Relaxed surfaces of PbCd9Be10Te20 (I-4)

Miller indices refer to the conventional cell with roughly a = 13.8 Å, c = 11.8 Å. A slab's termination, or an adsorbate's site, needn't be the most stable one. Unless it was free, the lattice is the bulk crystal's, which may come from another functional.

A (122) slab (50 Be, 45 Cd, 5 Pb and 100 Te atoms), relaxed in r2SCAN+rVV10 with the first 40 atoms held:
200
Lattice="18.166 0 0 -7.6203 29.0973 0 0 0 23.5929" pbc="T T F"
Te -2.026 9.111 11.474
Te 0.031 14.801 11.646
Te 4.273 26.439 11.643
Te 13.949 3.165 11.665
Te 2.126 20.612 11.726
Te -0.32 2.043 11.834
Cd 12.253 5.412 11.841
Cd 8.28 6.846 11.84
Be 0.288 9.786 11.845
Be 6.369 14.172 11.827
Pb 6.158 1.06 11.876
Be 2.09 2.514 11.875
Be 16.279 3.916 11.859
Te 9.628 4.373 11.868
Te 1.833 7.877 11.879
Be 4.252 8.335 11.876
Te 11.748 10.208 11.882
Cd 14.365 11.276 11.853
Cd 10.349 12.664 11.902
Te 3.944 13.732 11.88
Be 2.347 15.609 11.876
Te 13.867 16.06 11.892
Cd -1.658 17.051 11.921
Cd 12.524 18.549 11.864
Te 6.046 19.573 11.875
Be 8.495 19.928 11.888
Be 4.42 21.427 11.923
Te -2.221 21.921 11.854
Cd 0.442 22.883 11.876
Cd -3.598 24.376 11.899
Be 10.601 25.822 11.915
Be 6.569 27.307 11.878
Te 0.041 27.489 11.874
Cd 2.596 28.696 11.891
Te 3.187 0.344 12.092
Te 5.527 6.236 12.069
Te 7.609 12.05 12.119
Te 9.804 17.86 12.09
Te 11.833 23.694 12.097
Te 8.187 25.491 12.064
Te 8.742 25.424 6.724
Te 0.092 1.588 7.249
Pb -1.509 17.245 7.215
Te 2.192 7.42 7.283
Te 4.314 13.278 7.256
Te 6.41 19.042 7.271
Te 3.877 0.443 7.441
Te 5.999 6.339 7.428
Te 15.895 8.602 7.414
Te 10.227 17.892 7.417
Te -5.869 23.775 7.422
Te 13.792 2.782 7.5
Te 8.108 12.127 7.476
Te -0.214 14.531 7.524
Te 1.916 20.156 7.52
Te 4.125 26.05 7.504
Te 9.623 4.645 7.661
Te 11.677 10.418 7.705
Te 13.856 16.259 7.739
Te -2.292 22.019 7.673
Te -0.147 27.812 7.697
Cd 6.75 26.9 7.914
Be 10.722 25.49 7.962
Be 2.244 2.02 8.145
Cd 16.407 3.444 8.116
Cd 12.312 5.017 8.149
Cd 0.325 9.296 8.096
Be 6.468 13.704 8.146
Cd 2.427 15.112 8.1
Be 8.584 19.441 8.135
Cd 4.523 20.862 8.142
Cd 0.405 22.372 8.15
Be 6.14 0.624 8.169
Be 8.247 6.509 8.207
Be 4.351 7.886 8.15
Cd 14.382 10.795 8.16
Be 12.463 18.121 8.211
Be -3.625 23.921 8.209
Cd 2.547 28.219 8.176
Be 10.354 12.316 8.251
Te 7.015 2.509 9.284
Pb 7.728 23.814 9.448
Te -4.863 19.901 9.549
Cd 17.379 0.317 9.612
Be 9.336 3.235 9.638
Cd 5.316 4.738 9.644
Be 15.468 7.615 9.601
Te 9.085 8.259 9.567
Cd 3.447 12.035 9.643
Te 11.225 14.062 9.602
Te -2.761 25.676 9.561
Te 10.894 1.319 9.724
Be 13.33 1.794 9.678
Cd 1.315 6.158 9.651
Te 13.03 7.167 9.742
Be 11.423 9.042 9.703
Cd 7.432 10.546 9.709
Te -3.043 12.983 9.715
Be -0.626 13.471 9.672
Be 13.577 14.882 9.731
Cd 9.587 16.347 9.685
Cd 5.526 17.823 9.675
Be 1.464 19.234 9.736
Be -2.516 20.679 9.713
Cd 11.678 22.207 9.67
Te 1.186 24.54 9.689
Be 3.618 25.054 9.667
Be -0.401 26.411 9.68
Cd -4.422 27.956 9.652
Te 2.694 3.668 9.8
Te 4.793 9.529 9.806
Te 6.934 15.36 9.787
Te -0.967 18.758 9.797
Te 9.073 21.065 9.797
Te -7.054 26.941 9.81
Te 0.716 11.362 9.91
Te 7.007 28.796 9.944
Te -1.429 5.499 9.953
Te 2.791 17.145 9.972
Te 4.826 22.92 9.99
Te 2.782 3.984 13.798
Te 4.879 9.792 13.799
Te 7.014 15.573 13.778
Te 9.119 21.427 13.797
Te 16.652 5.117 13.932
Te 0.595 11.05 13.931
Te -6.947 27.229 13.873
Te 8.808 8.684 14.006
Te 10.932 14.457 14.027
Be 13.36 14.92 14.037
Be 9.346 16.374 14.044
Te 2.697 16.852 13.958
Cd 5.357 17.859 14.049
Te -5.119 20.306 14.02
Be -2.688 20.757 14.028
Te 4.783 22.673 13.992
Te -3.016 26.133 14.035
Te 6.87 28.544 13.972
Cd 17.163 0.412 14.082
Cd 13.132 1.918 14.1
Be 9.146 3.323 14.093
Be 5.108 4.846 14.118
Cd 1.097 6.25 14.108
Be 11.25 9.117 14.062
Be 7.202 10.602 14.079
Cd 3.273 12.097 14.093
Te 14.656 12.832 14.146
Cd -0.772 13.515 14.052
Cd 1.322 19.309 14.129
Be 11.46 22.213 14.08
Cd 3.428 25.164 14.056
Be -0.569 26.495 14.062
Be -4.632 28.029 14.13
Te 10.404 1.191 14.192
Te 12.521 6.987 14.159
Te -1.41 18.639 14.208
Cd 7.429 23.682 14.158
Te 0.712 24.395 14.218
Te 6.723 2.986 14.257
Pb 15.437 7.917 14.299
Be 12.079 5.119 15.546
Be -1.87 16.716 15.528
Be 2.323 28.376 15.521
Cd 5.905 0.716 15.632
Cd 1.742 2.182 15.635
Be 15.925 3.611 15.613
Cd 7.982 6.553 15.59
Cd 10.13 12.296 15.603
Be 2.013 15.294 15.62
Cd 12.243 18.129 15.561
Cd 8.085 19.606 15.623
Be 4.083 21.09 15.627
Be 0.236 22.503 15.563
Cd -3.827 23.966 15.577
Be 6.184 26.955 15.608
Cd 3.753 8.071 15.667
Be 14.233 11.095 15.714
Cd 10.147 25.418 15.683
Be -0.149 9.721 15.768
Te 0.093 27.763 16.043
Te 9.844 4.549 16.083
Te 11.993 10.31 16.069
Te -4.107 16.11 16.061
Te -2.014 21.934 16.064
Te 7.502 11.702 16.228
Te 9.651 17.413 16.236
Te 3.324 0.006 16.283
Te 13.666 3.529 16.343
Te 5.375 5.924 16.283
Te -0.258 15.134 16.299
Te 11.761 23.246 16.262
Te 3.921 26.797 16.298
Te 3.457 13.6 16.443
Te 1.837 20.936 16.367
Te 17.299 1.895 16.489
Te 1.119 7.815 16.468
Pb 6.366 14.476 16.526
Te 5.468 19.351 16.462
Te 7.529 25.227 16.53
Te -2.238 9.918 16.847

A (100) slab (20 Be, 18 Cd, 2 Pb and 40 Te atoms), relaxed in r2SCAN+rVV10 with the first 44 atoms held:
80
Lattice="11.7656 0 0 0 13.841 0 0 0 30.103" pbc="T T F"
Cd 2.941 0 11.591
Be 8.824 0 11.591
Be 0 6.92 11.591
Pb 5.883 6.92 11.591
Te 7.367 1.937 12.025
Te 4.284 9.46 12.206
Te 10.288 8.704 12.431
Te 1.426 2.207 12.513
Be 2.906 4.112 12.974
Cd 8.865 4.129 12.977
Cd 11.756 11.047 13.019
Be 5.893 11.13 12.963
Te 1.477 6.081 13.375
Te 10.282 13.407 13.528
Te 4.456 12.919 13.799
Te 7.482 6.306 14.13
Be 11.755 1.371 14.303
Cd 5.892 1.427 14.385
Cd 2.901 8.306 14.383
Be 8.859 8.303 14.399
Te 7.347 10.231 14.74
Te 4.419 3.771 14.902
Te 10.302 3.149 15.201
Te 1.464 10.53 15.362
Cd 0.009 5.493 15.718
Be 2.976 12.459 15.704
Cd 8.783 12.455 15.72
Be 5.872 5.549 15.8
Te 1.599 0.615 15.972
Te 10.339 7.842 16.304
Te 4.399 7.355 16.575
Te 7.36 0.839 16.728
Cd 2.982 2.792 17.126
Be 8.789 2.808 17.129
Be 0.011 9.632 17.14
Cd 5.873 9.714 17.084
Te 7.309 4.713 17.59
Te 4.406 12.057 17.672
Te 10.167 11.302 17.897
Te 1.484 4.984 18.078
Pb 0 0 18.512
Be 5.883 0 18.512
Be 2.941 6.92 18.512
Cd 8.824 6.92 18.512
Te 1.231 13.262 7.008
Te 1.261 3.205 7.732
Te 9.881 10.798 7.752
Cd 0.835 10.633 8.1
Be 2.401 1.182 8.206
Be 10.911 12.971 8.185
Cd 2.275 5.214 9.238
Te 4.464 0.67 9.308
Te 9.841 0.711 9.522
Te 1.356 7.865 9.614
Cd 11.541 2.823 10.172
Cd 9.205 10.33 10.393
Be 5.438 2.32 10.651
Te 1.392 11.663 10.732
Te 10.208 5.242 10.753
Be 2.462 9.588 10.798
Te 4.312 4.426 11.035
Te 7.179 12.023 11.111
Te 1.297 8.738 18.992
Te 10.195 2.494 19.068
Te 4.325 1.679 19.35
Be 8.345 11.174 19.305
Te 7.275 9.099 19.371
Be 11.321 4.601 19.452
Cd 3.323 10.431 19.71
Cd 5.658 4.098 19.931
Te 7.239 12.897 20.489
Te 3.958 6.209 20.581
Te 10.347 6.25 20.795
Cd 8.158 1.706 20.864
Be 8.284 5.739 21.897
Be 5.028 7.79 21.918
Cd 6.718 10.128 22.003
Te 7.144 3.716 22.371
Te 3.999 9.963 22.351
Te 7.113 7.5 23.095

A (122) slab (50 Be, 45 Cd, 5 Pb and 100 Te atoms), relaxed in r2SCAN+rVV10 with the first 80 atoms held:
200
Lattice="18.166 0 0 -7.6203 29.0973 0 0 0 24.9112" pbc="T T F"
Te 8.519 25.041 11.305
Te 0.031 1.633 11.477
Te 4.273 13.271 11.474
Te 6.328 19.094 11.496
Te 2.126 7.444 11.557
Te 3.944 0.565 11.711
Be 6.369 1.004 11.658
Be 2.347 2.441 11.707
Te 13.867 2.892 11.723
Cd 12.524 5.382 11.695
Te 6.046 6.406 11.706
Be 8.495 6.76 11.719
Te -2.221 8.754 11.685
Cd 0.442 9.715 11.707
Cd 14.568 11.209 11.729
Be 10.601 12.655 11.746
Be 6.569 14.139 11.709
Te 0.041 14.321 11.705
Cd 2.596 15.528 11.722
Pb -1.463 16.99 11.707
Te 10.226 17.972 11.665
Be 12.636 18.443 11.706
Be 8.658 19.845 11.69
Te 2.008 20.303 11.698
Cd 4.633 21.341 11.671
Cd 0.66 22.775 11.671
Te -5.788 23.807 11.71
Be -3.368 24.264 11.707
Be 10.834 25.716 11.676
Te 4.127 26.137 11.712
Cd 6.745 27.206 11.684
Cd 2.729 28.593 11.733
Cd 16.508 3.884 11.751
Be 4.42 8.259 11.754
Te 9.804 4.692 11.921
Te 11.833 10.526 11.928
Te 8.187 12.324 11.895
Te 13.733 16.273 11.923
Te -2.093 22.166 11.899
Te -0.011 27.98 11.95
Te 7.057 2.527 13.437
Te 9.114 8.217 13.609
Te -4.81 19.855 13.606
Te -2.755 25.678 13.628
Te 11.209 14.028 13.689
Cd 17.363 0.262 13.803
Te 10.916 1.293 13.842
Be 13.335 1.751 13.839
Be 9.371 3.202 13.808
Te 2.665 3.624 13.845
Cd 5.282 4.693 13.816
Te 13.027 7.149 13.843
Be 15.452 7.588 13.79
Be 11.43 9.025 13.839
Cd 3.441 11.966 13.827
Te -3.037 12.989 13.838
Te 6.862 15.337 13.817
Cd 9.525 16.299 13.839
Be -2.514 20.723 13.841
Te 9.124 20.905 13.837
Pb 7.62 23.574 13.839
Te 1.143 24.556 13.797
Be 3.553 25.027 13.838
Be -0.425 26.429 13.822
Te 11.091 26.887 13.83
Cd -4.45 27.925 13.804
Cd 1.266 6.08 13.865
Te 4.784 9.476 13.855
Cd 7.425 10.467 13.884
Be -0.588 13.344 13.851
Be 13.503 14.843 13.886
Cd 5.485 17.792 13.861
Be 1.518 19.238 13.878
Cd 11.679 22.112 13.854
Te -0.896 18.908 14.027
Te 6.99 28.75 14.031
Te 16.692 5.466 14.082
Te 0.721 11.276 14.053
Te 2.75 17.11 14.06
Te 4.65 22.857 14.055
Te 4.296 0.099 7.057
Pb 16.652 4.074 7.05
Te 6.399 5.913 7.121
Te 10.622 17.541 7.076
Te -5.434 23.362 7.113
Te -1.627 22.276 7.249
Te 8.277 24.534 7.234
Te 10.208 4.788 7.302
Te 12.364 10.423 7.312
Te 3.911 12.768 7.29
Te -3.76 16.386 7.256
Te 6.161 18.72 7.333
Te 0.487 28.037 7.271
Te -0.21 1.364 7.359
Te 2.013 6.983 7.363
Te -2.22 8.797 7.491
Te -0.181 14.643 7.543
Te 1.998 20.578 7.499
Te 4.057 26.341 7.532
Te 13.848 3.074 7.563
Be 6.461 0.519 7.927
Cd 2.436 1.95 7.937
Cd 8.765 19.408 7.947
Cd 10.866 25.238 7.938
Be 8.554 6.349 8.019
Cd 0.476 9.163 7.982
Cd 2.519 15.037 8.022
Be -1.501 16.56 8.004
Be 12.778 17.96 7.976
Cd 4.684 20.954 7.993
Be 0.62 22.443 8.036
Be -3.271 23.823 7.979
Cd 6.761 26.725 7.99
Be 12.458 4.933 8.053
Cd 4.59 7.795 8.093
Be 14.616 10.666 8.055
Be 2.727 28.24 8.067
Cd 6.392 13.094 8.363
Be 11.039 11.662 8.71
Pb 8.524 11.318 9.08
Te -0.618 18.445 9.114
Te 11.21 0.89 9.425
Te 13.344 6.689 9.387
Te -2.779 12.486 9.375
Cd 9.654 16.324 9.418
Be 7.851 23.567 9.428
Te 1.456 24.193 9.395
Be 17.54 0.307 9.505
Cd 9.559 3.174 9.513
Cd 5.545 4.657 9.496
Te 1.146 11.344 9.544
Be 3.582 11.752 9.518
Be -0.418 13.234 9.523
Cd 13.775 14.808 9.481
Te 3.263 17.242 9.549
Be 5.701 17.707 9.504
Be 1.704 19.163 9.473
Cd -2.305 20.683 9.472
Cd 11.864 22.095 9.477
Be 3.796 24.975 9.535
Cd -0.186 26.497 9.533
Cd -4.161 27.976 9.464
Be 13.563 1.71 9.563
Te 6.916 2.161 9.575
Te -0.938 5.58 9.635
Be 1.5 6.069 9.561
Be 15.686 7.5 9.551
Te 8.892 8.067 9.626
Cd 11.577 8.841 9.584
Te 11.093 13.807 9.646
Te -4.929 19.602 9.628
Te 5.412 23.104 9.585
Te -2.825 25.461 9.639
Te 7.499 28.91 9.551
Te 6.961 15.566 9.715
Te 2.807 3.971 9.82
Te 9.117 21.443 9.803
Te -6.897 27.298 9.759
Te 5.021 9.811 9.909
Be 0.206 9.356 15.345
Be 16.257 3.505 15.351
Cd 12.214 4.963 15.381
Cd 8.04 6.413 15.441
Cd 14.271 10.821 15.382
Be 2.293 15.206 15.391
Cd -1.735 16.652 15.436
Be 4.359 20.956 15.423
Cd 0.347 22.427 15.421
Be 6.518 26.881 15.421
Cd 2.453 28.23 15.399
Be 1.965 2.025 15.455
Be 4.035 7.887 15.463
Cd 12.255 18.076 15.456
Be 8.273 19.426 15.481
Cd -3.863 23.945 15.492
Be 10.337 25.407 15.532
Be 6.282 13.842 15.676
Te -2.059 8.8 15.829
Cd 10.254 12.484 15.811
Te 14.013 2.932 15.883
Te 0.05 14.594 15.862
Te 4.271 26.212 15.861
Te 9.624 4.225 16.028
Te 11.663 10.115 16.049
Te 2.137 20.38 15.963
Te -0.172 27.623 15.962
Te -0.317 1.884 16.083
Te 1.769 7.736 16.121
Te 3.9 13.647 16.103
Te 13.852 15.907 16.062
Te 5.999 19.381 16.148
Te -2.266 21.774 16.052
Te 3.456 0.343 16.175
Pb 6.338 1.321 16.172
Te 5.427 6.142 16.273
Te 9.659 17.701 16.322
Te 11.684 23.601 16.28
Te 6.931 11.476 16.43
Te 8.134 25.429 16.365
Te 8.238 13.771 17.303

A (310) slab (30 Be, 27 Cd, 3 Pb and 60 Te atoms), relaxed in r2SCAN+rVV10 with the first 40 atoms held:
120
Lattice="11.7656 0 0 -5.8828 21.8845 0 0 0 26.0173" pbc="T T F"
Te 1.599 21.665 11.587
Te 1.426 4.18 11.825
Te 7.367 8.54 11.801
Te 1.477 12.899 11.771
Te -4.419 17.267 11.754
Be 2.906 2.227 11.991
Cd 8.865 2.21 11.993
Cd 2.941 6.565 12.002
Be 8.824 6.565 12.002
Cd -2.901 10.921 12.011
Be 2.906 10.904 12.013
Be -2.906 15.33 12.04
Cd 2.901 15.328 12.023
Cd -2.982 19.687 11.98
Be 2.976 19.685 11.964
Te 1.477 0.232 12.233
Te 7.367 4.591 12.202
Te 1.426 8.951 12.178
Te 1.464 17.748 12.25
Te 7.482 13.35 12.417
Te 4.284 2.603 13.971
Te -1.484 6.766 13.977
Te 4.419 11.19 13.95
Te -1.426 15.496 13.993
Te 4.406 19.927 13.958
Be -0.011 8.724 14.14
Cd 5.873 17.518 14.141
Be 0 0 14.19
Pb 5.883 0 14.19
Cd -0.009 4.366 14.239
Be 5.893 4.427 14.16
Cd 5.892 8.803 14.201
Cd 0.009 13.082 14.18
Be 5.872 13.161 14.24
Be 0.011 17.458 14.22
Te 10.288 1.958 14.422
Te 4.456 6.389 14.387
Te -1.464 10.694 14.43
Te 4.399 15.119 14.404
Te -1.599 19.281 14.41
Te 7.829 12.896 6.658
Te 7.289 4.176 7.27
Te 1.417 8.532 7.278
Te 1.378 17.314 7.305
Te -4.464 21.65 7.295
Te 7.177 0.302 7.601
Te 1.308 4.663 7.724
Te 7.176 9.092 7.689
Te 1.279 13.422 7.694
Te -4.522 17.729 7.671
Cd -3.192 15.263 7.875
Be 8.553 11.071 7.952
Cd 2.492 2.181 8.141
Cd 8.349 6.603 8.104
Cd 2.472 10.952 8.124
Cd 2.494 19.728 8.122
Be 8.414 2.289 8.16
Be 2.544 6.661 8.202
Be 2.501 15.427 8.183
Be -3.338 19.758 8.176
Te 10.332 2.399 9.584
Te 4.459 6.759 9.615
Te -1.466 11.167 9.593
Pb 6.232 13.08 9.572
Te 4.404 15.549 9.609
Te -1.437 19.898 9.611
Be 5.918 0.017 9.683
Cd 5.951 4.344 9.744
Cd 0.016 8.742 9.711
Be 5.936 17.496 9.723
Be 0.014 4.412 9.785
Be 5.932 8.761 9.778
Be 0.014 13.151 9.776
Cd 0.052 17.476 9.792
Cd -5.814 21.868 9.764
Te 4.457 1.979 10.101
Te -1.459 6.37 10.074
Te 4.418 10.683 10.101
Te -1.458 15.104 10.086
Te 4.491 19.465 10.054
Te 7.406 4.195 16.097
Te 1.486 8.53 16.058
Te 1.518 17.314 16.123
Te -4.381 21.659 16.1
Te 7.371 12.897 16.184
Be 2.979 6.597 16.37
Be -2.902 10.916 16.441
Cd 2.988 10.906 16.371
Cd -2.889 15.273 16.43
Be 2.953 15.332 16.421
Be -2.976 19.656 16.443
Cd 2.974 2.154 16.459
Be 8.863 2.231 16.478
Cd 8.926 6.589 16.456
Cd 3.041 19.668 16.453
Te 1.521 4.594 16.588
Te 7.368 8.952 16.609
Te 1.5 13.329 16.574
Te -4.435 17.662 16.575
Te 7.495 0.202 16.889
Cd 5.424 4.364 18.037
Be -0.365 4.535 18.033
Be 5.439 8.843 18.001
Be -0.412 13.208 18.001
Be 5.456 17.567 18.027
Cd 11.314 0.026 18.084
Be 5.46 0.078 18.083
Cd 5.385 13.124 18.106
Cd -0.46 17.496 18.071
Te -1.545 11.15 18.45
Te 10.179 2.536 18.518
Te 4.209 6.841 18.476
Te 4.188 15.592 18.519
Te -1.68 19.956 18.495
Te 4.318 1.98 18.923
Te -1.439 6.46 18.87
Pb 0.449 8.853 18.854
Te 4.268 10.7 18.889
Te -1.537 15.087 18.902
Te 4.389 19.473 18.931

A (101) slab (20 Be, 18 Cd, 2 Pb and 40 Te atoms), relaxed in r2SCAN+rVV10 with the first 41 atoms held:
80
Lattice="11.419 0 0 -3.0307 11.0095 0 0 0 32.0684" pbc="T T F"
Te 3.029 7.552 11.561
Cd 0.352 8.432 11.836
Te 5.233 3.658 11.876
Cd 2.7 4.849 12.275
Te 7.102 0.097 12.461
Be 5.019 1.346 12.705
Te 6.718 8.12 13.153
Be 4.347 8.797 13.197
Te 9.435 4.704 13.257
Cd 6.704 5.335 13.613
Te 0.408 0.462 13.651
Pb 9.092 1.773 14.077
Te -0.764 8.124 14.42
Be 8.459 9.218 14.526
Te 1.721 4.954 14.927
Be -0.602 5.75 14.973
Te 4.423 1.371 15.106
Cd 1.741 2.183 15.452
Te 3.542 8.436 15.489
Cd 1.044 9.699 15.894
Te 5.57 5.002 16.174
Be 3.383 6.123 16.318
Be 5.705 2.63 16.795
Te 8.004 1.829 16.94
Te 7.759 9.247 16.89
Te 9.944 5.286 17.232
Cd 5.066 10.031 17.247
Cd 7.451 6.536 17.628
Te 0.515 1.85 17.977
Be 9.761 3.001 18.164
Te 0.024 9.737 18.53
Be -2.327 10.473 18.559
Te 2.696 6.1 18.683
Te 4.854 2.227 19.049
Cd 0.019 6.943 18.961
Cd 2.335 3.409 19.477
Te 3.865 9.715 19.782
Be 1.71 10.928 19.878
Te 6.412 6.59 20.243
Be 4.08 7.316 20.307
Te 9.09 2.933 20.525
Te -0.335 9.571 7.008
Te 2.111 6.577 7.611
Te 4.789 2.866 7.834
Te 3.963 9.867 8.13
Be 0.112 7.578 8.268
Be -2.007 10.19 8.334
Cd 4.597 0.184 8.593
Cd 2.497 4.077 8.667
Te 5.868 6.472 8.811
Be 3.753 7.649 9.133
Te 8.435 3.45 9.358
Be 6.072 4.128 9.517
Cd 8.083 0.753 9.774
Te 7.916 10.735 9.911
Te -1.203 6.841 10.113
Cd 7.557 7.887 10.416
Te 0.823 3.322 10.804
Be 10.039 4.463 10.831
Te 3.411 0.187 11.258
Be 1.111 0.938 11.348
Cd 6.437 3.823 20.684
Te 8.182 10.046 20.837
Cd 8.683 0.265 21.306
Te -1.21 6.581 21.442
Be 8.038 7.73 21.705
Cd 1.71 0.66 21.976
Te 1.381 3.407 22.153
Be -1.041 4.241 22.158
Te 1.152 10.59 22.319
Te 2.984 6.915 22.639
Be 3.321 4.595 22.822
Be 5.707 1.085 23.264
Te 5.33 3.475 23.417
Cd 4.908 8.675 23.611
Te 7.822 0.412 24.029
Cd 7.505 5.139 24.077
Te 7.554 7.888 24.096
Pb -0.19 7.028 24.158
Te 10.041 4.207 24.568
